Relaxed structures from a DFT study of an O vacancy near the interface of amorphous ZrO2 on amorphous SiO2

They can include metastable forms and reference structures, such as a clean host or a free molecule. Learned potentials proposed many of the starting structures, and made any amorphous part.

A periodic cell (O149Si35Zr40), relaxed in r2SCAN:
224
Lattice="11 0 0 0 11 0 0 0 24.5741" pbc="T T T"
O 6.954 3.651 0.082
Zr 8.015 7.364 0.092
Si 7.927 2.33 0.167
Zr 3.231 10.762 0.219
O 1.14 3.273 0.518
O 0.637 8.692 0.47
O 6.985 1.204 0.919
Zr 4.271 7.593 0.907
O 9.252 2.766 1.026
Zr 10.562 4.646 1.132
O 1.53 0.271 1.234
O 8.677 5.74 1.289
O 6.198 8.007 1.258
Zr 10.727 10.335 1.325
O 8.951 8.659 1.485
Zr 7.213 10.051 1.551
O 3.938 0.856 1.835
O 3.322 9.247 1.938
Zr 2.2 2.135 2.035
O 8.985 0.119 2.066
O 0.508 5.962 2.335
O 4.107 3.336 2.461
O 3.352 6.686 2.472
Zr 5.597 1.934 2.7
O 0.151 1.578 2.933
O 7.322 2.974 2.94
Zr 7.763 4.973 2.969
O 0.181 9.135 3.014
O 5.778 10.783 2.986
Zr 9.217 1.917 3.134
O 9.727 4.151 3.172
Zr 1.647 7.684 3.31
O 1.592 3.596 3.383
O 7.529 9.213 3.439
O 5.841 5.494 3.476
Zr 9.328 8.329 3.603
Zr 3.689 10.453 3.562
Zr 3.861 5.021 3.658
O 2.497 1.023 3.839
O 8.213 6.63 4.083
Zr 0.278 5.047 4.347
O 8.188 0.635 4.502
O 2.153 5.997 4.648
O 10.929 7.181 4.626
O 2.767 8.764 4.571
O 5.318 1.691 4.669
Zr 1.093 2.051 4.953
Zr 6.654 10.201 4.975
O 9.921 2.421 5.223
O 3.742 3.84 5.318
O 7.397 4.394 5.313
O 4.639 10.228 5.348
Zr 6.567 6.283 5.522
O 6.166 8.255 5.535
O 0.225 0.212 5.557
O 4.503 6.278 5.636
O 9.224 9.016 5.557
O 1.153 3.886 5.878
O 9.977 5.28 5.904
Zr 9.259 0.392 6.204
Zr 4.196 8.354 6.286
O 2.401 1.374 6.448
Zr 4.365 2.192 6.397
Zr 8.813 3.716 6.476
Zr 10.01 7.301 6.554
Zr 2.674 5.13 6.659
O 7.381 10.649 6.873
O 8.024 6.685 7.034
Zr 1.287 10.739 7.212
O 8.445 1.883 7.322
O 0.385 8.631 7.268
O 5.989 2.922 7.534
O 2.778 9.472 7.457
O 4.839 0.654 7.742
O 0.898 5.965 7.672
O 3.287 6.893 7.724
O 3.493 3.729 7.934
O 10.376 0.047 8.049
O 5.1 8.802 8.062
Zr 6.803 1.033 8.342
O 5.801 5.8 8.317
O 9.092 4.426 8.378
O 0.812 3.159 8.597
Zr 1.66 7.793 8.618
O 2.003 0.426 9.047
Zr 7.81 6.073 9.03
O 9.776 6.877 9.138
Zr 5.171 3.982 9.178
Zr 3.924 10.46 9.187
Zr 10.957 4.753 9.276
Zr 4.848 7.37 9.473
O 6.974 7.691 9.841
O 6.151 10.588 9.836
O 8.531 1.171 9.905
Zr 2.073 2.302 9.916
O 3.165 8.553 9.853
O 6.104 2.256 9.979
O 0.497 9.187 9.986
Zr 10.316 10.965 10
O 6.991 4.59 10.248
O 1.054 6.476 10.219
O 3.8 5.84 10.442
O 3.842 3.28 10.646
O 9.142 9.391 10.772
O 0.353 1.458 10.92
Zr 7.926 2.861 10.899
O 9.695 3.904 10.909
Zr 10.428 7.707 10.888
O 1.272 4.02 11.034
Zr 7.119 9.381 11.065
O 5.196 8.344 11.414
Zr 4.622 1.633 11.509
O 3.99 10.629 11.462
O 8.857 6.613 11.738
Zr 2.315 5.652 11.763
Si 4.251 9.29 12.314
O 2.735 1.864 12.39
Zr 10.89 2.914 12.356
O 6.514 2.114 12.505
O 7.589 10.748 12.491
O 0.644 6.987 12.601
O 8.945 2.082 12.668
O 2.956 8.6 12.99
O 7.242 8.099 13.079
Si 7.673 1.169 13.197
Si 8.372 6.923 13.225
O 3.397 5.951 13.434
O 0.895 4.257 13.587
O 5.23 9.703 13.587
Si 2.052 1.385 13.793
O 0.469 1.596 13.752
O 9.578 7.651 14.031
O 2.36 10.833 14.03
O 7.784 5.702 14.112
Si 0.164 7.346 14.125
Si 6.238 8.635 14.28
Si 2.338 9.285 14.342
O 0.864 8.711 14.597
Si 4.35 6.067 14.711
O 5.436 7.303 14.692
O 7.59 0.986 14.795
O 9.658 4.129 14.877
O 5.089 4.625 14.872
O 2.78 2.169 15.013
Si 0.242 4.575 15.034
O 0.415 6.179 15.207
Si 8.315 4.875 15.417
O 7.187 9.384 15.358
O 3.235 9.017 15.648
Si 7.78 10.818 15.902
O 7.212 3.851 16.018
O 3.586 6.288 16.136
Si 5.592 3.835 16.199
O 5.011 2.326 16.316
Si 3.461 1.861 16.445
O 0.725 3.872 16.389
O 9.326 10.828 16.394
O 8.738 5.908 16.593
O 3.264 0.327 16.857
O 0.42 1.285 17.093
Si 3.448 9.754 17.066
O 6.949 0.163 17.235
Si 1.037 2.748 17.509
O 4.99 4.586 17.521
Si 10.082 0.54 17.649
O 2.647 2.678 17.59
Si 4.324 6.076 17.565
O 4.945 9.556 17.568
O 5.618 7.02 17.777
Si 9.01 5.774 18.186
O 2.504 9.055 18.17
Si 6.223 10.184 18.282
O 9.223 1.691 18.426
O 9.034 4.226 18.583
O 10.349 6.559 18.612
O 3.258 6.492 18.709
O 7.114 8.903 18.731
O 10.37 10.433 18.793
O 0.374 3.126 18.943
O 7.833 6.407 19.049
Si 6.591 7.391 19.008
Si 9.778 2.98 19.253
Si 2.675 7.904 19.305
O 5.883 0.054 19.59
O 1.253 7.647 19.947
Si 10.723 7.209 20.049
Si 9.825 10.129 20.296
O 5.894 7.173 20.441
O 9.854 8.523 20.441
O 3.656 8.451 20.487
O 8.326 10.67 20.562
Si 6.897 0.382 20.804
O 9.495 2.877 20.845
O 7.066 1.976 20.922
O 10.506 6.11 21.228
Si 4.665 7.564 21.405
O 10.781 10.898 21.353
Si 8.171 2.788 21.784
O 3.839 6.27 21.909
O 7.615 4.254 22.16
O 6.206 10.849 22.155
O 5.318 8.415 22.632
Si 0.316 0.329 22.812
O 0.891 1.861 22.765
Si 10.64 6.548 22.795
O 0.985 7.509 22.752
O 2.483 4.106 22.926
O 5.078 4.202 22.916
Si 3.757 5.131 23.08
O 1.61 10.275 23.106
O 8.387 2 23.199
O 9.365 7.403 23.252
Si 6.074 9.709 23.265
Si 6.576 4.596 23.371
Si 1.878 2.795 23.673
Si 1.494 8.683 23.705
O 6.69 6.128 23.788
O 10.781 5.332 23.853
O 10.323 0.044 24.026
O 7.476 9.367 23.997
O 3.076 8.635 24.072
O 3.023 1.799 24.259
O 3.791 5.915 24.486
O 5.208 10.245 24.536

A periodic cell (O149Si35Zr40, charge +1, net moment 1 μB), relaxed in r2SCAN:
224
Lattice="11 0 0 0 11 0 0 0 24.5741" pbc="T T T"
O 6.974 3.639 0.126
Zr 8.022 7.354 0.077
Si 7.948 2.316 0.185
Zr 3.229 10.737 0.23
O 1.152 3.261 0.522
O 0.649 8.655 0.461
O 7.003 1.189 0.941
Zr 4.287 7.566 0.907
O 9.272 2.75 1.047
Zr 10.584 4.639 1.125
O 1.53 0.247 1.261
O 8.697 5.728 1.276
O 6.209 7.997 1.269
Zr 10.731 10.294 1.293
O 8.963 8.644 1.481
Zr 7.22 10.027 1.554
O 3.944 0.826 1.85
Zr 2.216 2.122 2.033
O 3.307 9.209 1.967
O 9.013 0.098 2.078
O 0.517 5.966 2.34
O 4.134 3.307 2.456
O 3.369 6.651 2.48
Zr 5.622 1.908 2.674
Zr 7.772 4.953 2.933
O 0.183 1.62 2.961
O 7.341 2.952 2.962
O 0.196 9.119 3.006
O 5.785 10.757 2.998
Zr 9.23 1.899 3.134
O 9.736 4.148 3.179
Zr 1.673 7.684 3.296
O 1.662 3.622 3.382
O 7.532 9.185 3.439
O 5.84 5.449 3.483
Zr 9.339 8.315 3.58
Zr 3.7 10.437 3.572
Zr 3.838 4.978 3.651
O 2.526 1.023 3.869
O 8.21 6.607 4.058
Zr 0.274 5.061 4.336
O 8.196 0.611 4.509
O 10.928 7.184 4.626
O 2.783 8.744 4.596
O 5.346 1.665 4.656
O 2.152 5.993 4.658
Zr 1.087 2.053 4.941
Zr 6.669 10.171 4.98
O 9.925 2.391 5.233
O 7.393 4.375 5.349
O 3.765 3.835 5.372
O 4.644 10.228 5.38
Zr 6.553 6.258 5.471
O 9.208 9.02 5.539
O 0.24 0.19 5.56
O 4.489 6.278 5.636
O 6.154 8.241 5.552
O 1.146 3.891 5.858
O 9.973 5.286 5.906
Zr 9.264 0.385 6.201
Zr 4.365 2.123 6.337
Zr 4.194 8.326 6.289
O 2.381 1.39 6.469
Zr 8.832 3.712 6.475
Zr 9.988 7.314 6.53
Zr 2.651 5.131 6.647
O 7.388 10.629 6.891
O 7.996 6.7 7.011
Zr 1.292 10.731 7.212
O 8.406 1.883 7.304
O 0.348 8.656 7.265
O 5.907 2.921 7.525
O 2.765 9.435 7.47
O 0.853 5.998 7.665
O 3.256 6.863 7.742
O 4.828 0.653 7.786
O 3.323 3.679 8.008
O 10.425 0.114 8.062
O 5.074 8.761 8.122
Zr 6.806 1.024 8.342
O 5.729 5.777 8.313
O 0.566 3.224 8.442
O 8.997 4.436 8.389
Zr 1.615 7.788 8.606
O 2.179 0.487 9.004
Zr 7.742 6.085 8.98
Zr 5.157 3.941 9.168
O 9.728 6.863 9.162
Zr 3.998 10.322 9.162
Zr 10.856 4.843 9.272
Zr 2.031 2.455 9.497
Zr 4.774 7.27 9.538
O 8.53 1.197 9.88
O 6.904 7.653 9.875
O 3.12 8.482 9.873
O 6.136 10.573 9.866
Zr 10.283 0.001 10.008
O 6.141 2.252 9.968
O 0.469 9.224 9.959
O 6.939 4.6 10.243
O 1.006 6.493 10.241
O 3.806 2.965 10.432
O 3.766 5.71 10.505
O 0.43 1.488 10.783
O 9.106 9.409 10.771
Zr 7.94 2.902 10.879
O 1.32 3.992 10.893
O 9.697 3.971 10.909
Zr 10.402 7.747 10.902
Zr 7.094 9.332 11.097
O 5.128 8.329 11.431
O 3.908 10.605 11.419
Zr 4.725 1.526 11.521
Zr 2.217 5.653 11.832
O 8.855 6.676 11.781
Zr 10.965 2.889 12.239
Si 4.193 9.294 12.327
O 6.567 2.17 12.496
O 7.537 10.777 12.454
O 9.017 2.035 12.591
O 0.617 7.08 12.613
O 3.126 1.94 12.669
O 7.217 8.137 13.094
O 2.919 8.635 13.057
Si 7.718 1.188 13.167
Si 8.362 6.973 13.268
O 3.36 5.973 13.447
O 0.898 4.345 13.463
O 5.209 9.754 13.553
O 0.621 1.676 13.651
Si 2.192 1.455 13.89
O 7.768 5.748 14.134
O 9.557 7.713 14.079
O 2.385 10.883 14.11
Si 0.145 7.415 14.152
Si 6.199 8.685 14.286
Si 2.328 9.338 14.418
Si 4.326 6.095 14.723
O 5.387 7.355 14.673
O 0.848 8.765 14.655
O 7.647 1.015 14.763
O 9.667 4.157 14.798
O 5.08 4.66 14.884
Si 0.251 4.601 14.955
O 2.711 2.231 15.198
O 0.424 6.2 15.167
Si 8.328 4.876 15.4
O 7.153 9.439 15.351
O 3.224 9.075 15.722
Si 7.782 10.861 15.896
O 7.217 3.851 15.985
Si 5.599 3.873 16.212
O 3.576 6.321 16.152
O 0.736 3.88 16.3
O 5.001 2.375 16.39
O 9.322 10.849 16.404
Si 3.455 1.924 16.59
O 8.773 5.874 16.591
O 3.26 0.386 16.991
O 0.405 1.334 17.106
Si 3.443 9.807 17.145
O 6.931 0.233 17.209
Si 1.009 2.812 17.495
O 5.032 4.651 17.531
Si 4.342 6.129 17.573
O 4.952 9.601 17.602
Si 10.08 0.564 17.661
O 2.615 2.757 17.702
O 5.627 7.091 17.755
Si 8.991 5.765 18.194
O 2.51 9.092 18.242
Si 6.24 10.247 18.276
O 9.204 1.698 18.442
O 8.907 4.23 18.638
O 10.359 6.5 18.619
O 3.292 6.528 18.735
O 7.149 8.971 18.698
O 10.373 10.447 18.792
O 0.3 3.235 18.891
O 7.842 6.483 19.021
Si 6.605 7.467 18.981
Si 9.73 3.006 19.257
Si 2.677 7.917 19.35
O 5.911 0.099 19.596
Si 10.72 7.185 20.042
O 1.248 7.623 19.955
Si 9.835 10.117 20.29
O 5.909 7.26 20.419
O 9.851 8.508 20.415
O 3.627 8.452 20.563
O 8.346 10.672 20.595
Si 6.917 0.387 20.825
O 9.508 2.875 20.86
O 7.077 1.979 20.965
O 10.499 6.096 21.232
O 10.814 10.863 21.346
Si 4.684 7.564 21.418
Si 8.194 2.787 21.809
O 3.906 6.232 21.905
O 7.642 4.251 22.204
O 6.207 10.831 22.161
O 1.008 7.485 22.743
O 5.334 8.388 22.669
Si 0.338 0.308 22.8
O 0.913 1.84 22.767
Si 10.655 6.535 22.79
O 2.505 4.084 22.929
O 5.097 4.16 22.956
Si 3.783 5.106 23.081
O 1.631 10.257 23.119
O 8.411 1.992 23.224
O 9.385 7.396 23.258
Si 6.078 9.7 23.277
Si 6.589 4.574 23.404
Si 1.892 2.778 23.676
Si 1.513 8.657 23.698
O 6.685 6.109 23.821
O 10.799 5.322 23.855
O 10.337 0.024 24.011
O 7.484 9.363 24.011
O 3.09 8.616 24.087
O 3.025 1.781 24.291
O 3.797 5.898 24.486
O 5.214 10.236 24.554

A periodic cell (O149Si35Zr40, charge +2), relaxed in r2SCAN:
224
Lattice="11 0 0 0 11 0 0 0 24.5741" pbc="T T T"
Si 7.938 2.311 0.24
Zr 3.241 10.729 0.248
O 7.023 3.7 0.269
O 0.624 8.646 0.426
O 1.17 3.249 0.523
Zr 4.289 7.549 0.899
O 6.983 1.205 1.001
O 9.273 2.742 1.077
Zr 10.643 4.653 1.085
O 8.783 5.761 1.141
O 6.204 8.023 1.243
O 1.536 0.22 1.296
Zr 10.73 10.277 1.289
O 8.951 8.634 1.439
Zr 7.199 10.015 1.548
O 3.954 0.802 1.886
Zr 2.22 2.098 2.048
O 3.327 9.185 1.988
O 9.006 0.073 2.081
O 0.533 5.956 2.34
O 4.12 3.27 2.49
O 3.377 6.621 2.494
Zr 7.76 4.904 2.664
Zr 5.613 1.885 2.75
O 0.174 1.614 2.98
O 7.342 2.941 3.038
O 0.171 9.057 2.993
O 5.795 10.736 3.04
Zr 9.217 1.872 3.141
O 9.7 4.17 3.136
Zr 1.667 7.643 3.303
O 1.653 3.612 3.395
O 5.855 5.347 3.432
O 7.513 9.103 3.407
Zr 9.321 8.232 3.519
Zr 3.699 10.409 3.595
Zr 3.805 4.953 3.665
O 2.515 0.997 3.894
O 8.183 6.467 3.933
Zr 0.228 5.027 4.338
O 8.181 0.553 4.509
O 10.877 7.133 4.618
O 2.763 8.711 4.615
O 5.297 1.642 4.726
O 2.11 5.965 4.671
Zr 1.066 2.029 4.942
Zr 6.692 10.066 4.986
O 9.875 2.384 5.232
Zr 6.558 6.171 5.33
O 3.712 3.793 5.404
O 4.668 10.139 5.383
O 9.133 8.937 5.491
O 0.208 0.174 5.558
O 4.481 6.216 5.556
O 6.16 8.154 5.593
O 7.194 4.288 5.666
O 1.093 3.864 5.872
O 9.926 5.256 5.939
Zr 9.233 0.389 6.207
Zr 4.188 8.235 6.258
Zr 4.319 2.118 6.394
O 2.349 1.365 6.497
Zr 8.796 3.688 6.518
Zr 9.941 7.305 6.51
Zr 2.616 5.074 6.665
O 7.378 10.591 6.902
O 7.978 6.642 7.011
O 0.316 8.63 7.24
Zr 1.268 10.702 7.204
O 8.345 1.863 7.301
O 2.744 9.385 7.466
O 5.83 2.822 7.696
O 0.821 5.971 7.678
O 3.216 6.812 7.721
O 4.747 0.585 7.812
O 10.427 0.093 8.048
O 3.276 3.666 8.075
O 5.022 8.657 8.125
Zr 6.755 0.943 8.354
O 5.649 5.727 8.402
O 0.527 3.203 8.482
O 8.914 4.255 8.568
Zr 1.579 7.76 8.585
O 2.159 0.416 9.044
Zr 7.68 6.098 8.955
Zr 3.996 10.192 9.094
O 9.694 6.813 9.171
Zr 5.111 3.872 9.299
Zr 10.906 4.872 9.282
Zr 1.973 2.385 9.548
Zr 4.728 7.189 9.596
O 8.549 1.099 9.739
O 6.116 10.445 9.695
O 6.863 7.648 9.887
O 3.076 8.428 9.881
O 0.394 9.172 9.921
Zr 10.273 10.975 10.008
O 6.246 2.207 10.177
O 6.923 4.6 10.25
O 1.007 6.474 10.264
O 3.832 2.635 10.387
Zr 8.219 3.051 10.396
O 3.772 5.592 10.568
O 0.316 1.522 10.812
O 1.361 3.937 10.949
Zr 10.359 7.722 10.92
O 9.084 9.47 10.941
O 9.796 4.201 10.977
Zr 7.053 9.36 11.071
O 5.091 8.377 11.436
O 4.007 10.702 11.364
Zr 4.905 1.569 11.801
O 8.773 6.748 11.786
Zr 2.173 5.64 11.903
O 6.98 0.159 12.163
O 8.781 2.193 12.339
Zr 10.882 2.955 12.296
Si 4.18 9.382 12.32
O 0.568 7.096 12.614
O 3.24 2.002 12.805
O 2.859 8.77 13.003
Si 7.531 1.388 13.093
O 6.236 2.368 13.068
O 7.183 8.257 13.094
Si 8.307 7.055 13.277
O 0.914 4.401 13.476
O 3.317 6.085 13.471
O 0.637 1.753 13.63
O 5.146 9.801 13.6
Si 2.203 1.54 13.949
O 7.723 5.829 14.143
O 9.517 7.787 14.07
Si 0.1 7.473 14.15
O 2.353 10.966 14.151
Si 6.16 8.747 14.32
Si 2.287 9.413 14.406
O 7.944 0.889 14.562
O 0.808 8.829 14.617
O 9.648 4.186 14.669
O 5.37 7.404 14.7
Si 4.289 6.158 14.752
O 5.023 4.715 14.88
Si 0.218 4.66 14.958
O 0.373 6.258 15.165
O 2.627 2.322 15.278
Si 8.301 4.872 15.336
O 7.181 9.466 15.343
O 3.158 9.125 15.717
Si 7.908 10.872 15.818
O 7.186 3.841 15.9
Si 5.574 3.918 16.189
O 3.529 6.366 16.176
O 0.643 3.943 16.322
O 4.942 2.441 16.432
O 9.415 10.827 16.414
O 8.805 5.788 16.563
Si 3.396 1.996 16.656
O 3.174 0.453 17.038
O 7.043 0.358 17.089
O 0.399 1.403 17.142
Si 3.474 9.879 17.115
O 5.042 9.792 17.353
Si 0.959 2.894 17.532
O 5.095 4.753 17.512
Si 4.302 6.178 17.595
Si 10.098 0.59 17.687
O 2.566 2.861 17.753
O 5.483 7.259 17.797
Si 6.299 10.376 18.133
Si 8.933 5.756 18.178
O 2.692 9.111 18.284
O 9.188 1.714 18.454
O 10.296 6.499 18.604
O 7.153 9.069 18.593
O 8.804 4.251 18.719
O 3.24 6.489 18.777
O 10.398 10.48 18.822
O 0.228 3.315 18.916
O 7.75 6.538 18.884
Si 6.574 7.591 18.936
Si 9.669 3.029 19.289
Si 2.685 7.914 19.373
O 5.945 0.2 19.468
O 1.19 7.729 19.855
Si 10.692 7.212 20
Si 9.816 10.124 20.297
O 5.964 7.425 20.423
O 9.792 8.51 20.397
O 8.332 10.708 20.578
O 3.577 8.381 20.654
Si 6.884 0.395 20.768
O 9.454 2.859 20.895
O 7.016 1.98 21.018
O 10.552 6.105 21.189
Si 4.72 7.543 21.441
O 10.791 10.836 21.38
Si 8.146 2.774 21.85
O 4.05 6.138 21.886
O 6.129 10.742 22.038
O 7.632 4.243 22.288
Si 10.718 6.532 22.745
O 1.055 7.503 22.701
O 5.321 8.338 22.742
Si 0.342 0.309 22.809
O 0.925 1.838 22.763
O 2.534 4.054 22.919
O 5.113 4.089 23.1
Si 3.815 5.066 23.095
O 1.642 10.269 23.13
O 9.425 7.375 23.201
Si 6.059 9.702 23.244
O 8.34 1.98 23.273
Si 6.595 4.572 23.496
Si 1.91 2.762 23.675
Si 1.522 8.666 23.684
O 10.89 5.331 23.818
O 6.66 6.114 23.881
O 10.348 0.052 24.034
O 7.484 9.403 23.969
O 3.09 8.628 24.113
O 3.027 1.763 24.319
O 3.759 5.904 24.472
O 5.227 10.286 24.522
Zr 8.045 7.407 24.557

A periodic cell (O149Si35Zr40, charge +1, net moment 1 μB), relaxed in r2SCAN:
224
Lattice="11 0 0 0 11 0 0 0 24.5741" pbc="T T T"
O 6.878 3.671 0.112
Zr 7.961 7.369 0.069
Si 7.865 2.361 0.181
Zr 3.217 10.818 0.169
O 1.109 3.293 0.518
O 0.6 8.77 0.491
Zr 4.24 7.639 0.852
O 6.94 1.236 0.953
O 9.197 2.798 1.032
Zr 10.535 4.651 1.126
O 1.553 0.312 1.211
O 6.165 8.028 1.229
O 8.645 5.815 1.379
O 8.921 8.693 1.42
Zr 10.725 10.436 1.361
Zr 7.167 10.065 1.504
O 3.954 0.882 1.807
O 3.292 9.261 1.936
Zr 2.213 2.16 2.004
O 8.925 0.124 2.076
O 0.526 5.951 2.304
O 4.098 3.372 2.458
O 3.38 6.699 2.454
Zr 5.59 1.958 2.699
O 0.098 1.504 2.892
O 7.307 3.009 2.994
O 0.146 9.144 2.995
O 5.787 10.787 2.991
Zr 9.17 1.911 3.132
Zr 7.791 5.007 3.065
O 9.731 4.15 3.196
Zr 1.631 7.689 3.241
O 1.528 3.555 3.373
Zr 9.284 8.28 3.445
O 7.464 9.117 3.367
Zr 3.716 10.461 3.531
O 5.878 5.471 3.625
Zr 3.884 5.058 3.66
O 2.489 1.012 3.797
O 8.268 6.606 4.247
Zr 0.298 5.032 4.343
O 8.158 0.61 4.502
O 10.899 7.173 4.519
O 2.767 8.741 4.545
O 2.135 5.993 4.621
O 5.26 1.676 4.654
Zr 1.091 2.018 4.912
Zr 6.701 10.083 4.953
O 9.931 2.381 5.22
O 3.714 3.799 5.279
O 4.684 10.152 5.319
O 9.156 9.081 5.412
O 0.26 0.163 5.544
O 7.489 4.346 5.458
O 4.435 6.223 5.625
O 6.156 8.134 5.566
Zr 6.516 6.161 5.717
O 1.145 3.837 5.878
O 10.07 5.294 6
Zr 9.286 0.343 6.156
Zr 4.141 8.286 6.178
Zr 9.912 7.381 6.346
O 2.4 1.351 6.425
Zr 4.355 2.187 6.383
Zr 8.948 3.688 6.549
Zr 2.699 5.072 6.658
O 7.421 10.571 6.865
O 8.089 6.687 7.092
O 0.322 8.509 7.201
Zr 1.318 10.76 7.215
O 8.469 1.843 7.29
O 2.74 9.39 7.415
O 5.984 2.845 7.533
O 3.297 6.862 7.695
O 4.82 0.619 7.755
O 1.033 5.781 7.83
O 3.569 3.735 7.9
O 10.438 0.012 8.023
O 5.095 8.752 8.022
O 5.868 5.746 8.142
Zr 6.828 0.991 8.261
O 9.114 4.217 8.632
Zr 1.604 7.715 8.579
O 0.897 3.057 8.775
O 2.254 0.406 9.016
Zr 7.862 6.09 9.042
Zr 4.025 10.23 9.046
Zr 5.171 3.841 9.235
O 9.835 6.72 9.286
Zr 0.123 4.725 9.387
Zr 4.853 7.219 9.362
O 8.611 1.127 9.836
O 6.945 7.683 9.779
O 3.157 8.387 9.8
O 6.111 10.614 9.814
O 6.37 2.237 9.919
O 0.445 9.1 9.92
Zr 10.241 10.872 10.002
Zr 2.092 2.133 10.103
O 6.968 4.631 10.201
O 1.133 6.512 10.269
O 4.036 2.502 10.42
O 3.979 5.551 10.374
Zr 8.219 3.048 10.535
O 0.32 1.271 10.872
O 9.117 9.351 10.941
Zr 10.423 7.668 10.975
O 1.487 4.091 11.08
Zr 7.048 9.3 11.109
O 9.963 3.845 11.176
O 3.899 10.626 11.221
O 5.115 8.278 11.312
Zr 5.556 1.112 11.564
Zr 2.43 5.747 11.699
O 8.773 6.588 11.76
Si 4.17 9.307 12.141
O 7.369 0.03 12.327
O 2.074 2.049 12.424
O 7.313 2.49 12.365
Zr 0.107 2.739 12.467
O 0.62 6.903 12.628
O 2.859 8.695 12.864
O 9.631 1.506 13.054
O 7.201 8.153 13.069
Si 8.044 1.26 13.183
O 4.488 1.43 13.21
Si 8.321 6.945 13.25
O 5.16 9.696 13.42
O 3.337 6.022 13.456
Si 2.941 1.421 13.633
O 0.73 3.947 13.907
O 2.239 10.966 13.895
O 9.56 7.697 13.982
Si 0.138 7.342 14.13
O 7.702 5.801 14.201
Si 6.141 8.691 14.238
Si 2.279 9.406 14.234
O 0.845 8.735 14.523
O 7.596 1.039 14.722
O 5.361 7.366 14.68
Si 4.267 6.142 14.76
O 4.963 4.687 14.942
O 2.722 2.207 15.037
O 9.482 4.16 15.086
Si 0.061 4.562 15.226
O 0.323 6.169 15.212
O 7.079 9.483 15.286
Si 8.167 4.979 15.538
O 3.186 9.152 15.539
Si 7.702 10.896 15.862
O 7.065 3.971 16.148
O 3.511 6.423 16.176
Si 5.451 3.9 16.281
O 4.922 2.378 16.402
O 9.234 10.864 16.403
Si 3.373 1.912 16.494
O 0.556 3.989 16.631
O 8.606 6.037 16.682
O 3.187 0.372 16.883
Si 3.387 9.796 17.01
O 0.306 1.339 17.108
O 6.843 0.234 17.178
O 4.891 9.566 17.487
O 2.541 2.709 17.63
Si 0.932 2.769 17.621
O 4.798 4.633 17.583
Si 4.223 6.151 17.615
Si 9.97 0.588 17.667
O 5.567 7.026 17.816
O 2.454 9.084 18.115
Si 6.149 10.222 18.22
Si 8.947 5.847 18.256
O 9.099 1.745 18.426
O 9.014 4.293 18.626
O 10.294 6.641 18.634
O 7.064 8.954 18.665
O 3.169 6.571 18.761
O 10.262 10.488 18.816
Si 6.547 7.455 19.023
O 0.292 3.056 19.082
O 7.784 6.467 19.152
Si 9.678 3 19.296
Si 2.597 7.999 19.317
O 5.789 0.074 19.538
O 1.168 7.802 19.965
Si 10.662 7.291 20.07
Si 9.717 10.177 20.317
O 5.839 7.312 20.458
O 3.575 8.535 20.511
O 9.754 8.573 20.48
O 8.213 10.707 20.57
Si 6.77 0.392 20.781
O 9.356 2.875 20.874
O 6.914 1.984 20.955
O 10.49 6.159 21.228
Si 4.581 7.619 21.405
O 10.66 10.953 21.381
Si 8.036 2.786 21.802
O 3.779 6.291 21.86
O 6.063 10.814 22.11
O 7.503 4.259 22.181
O 5.221 8.394 22.697
Si 0.241 0.38 22.819
O 0.832 1.905 22.759
Si 10.603 6.574 22.799
O 0.944 7.537 22.793
O 2.394 4.157 22.902
O 4.979 4.227 22.952
Si 3.67 5.178 23.052
O 1.536 10.324 23.087
O 8.282 2.002 23.215
O 9.314 7.413 23.242
Si 6.013 9.703 23.252
Si 6.481 4.604 23.399
Si 1.827 2.835 23.652
Si 1.432 8.746 23.712
O 6.616 6.134 23.82
O 10.717 5.351 23.86
O 7.433 9.377 23.953
O 10.285 0.122 24.071
O 3.02 8.719 24.062
O 2.994 1.853 24.231
O 3.683 5.987 24.444
O 5.195 10.256 24.555
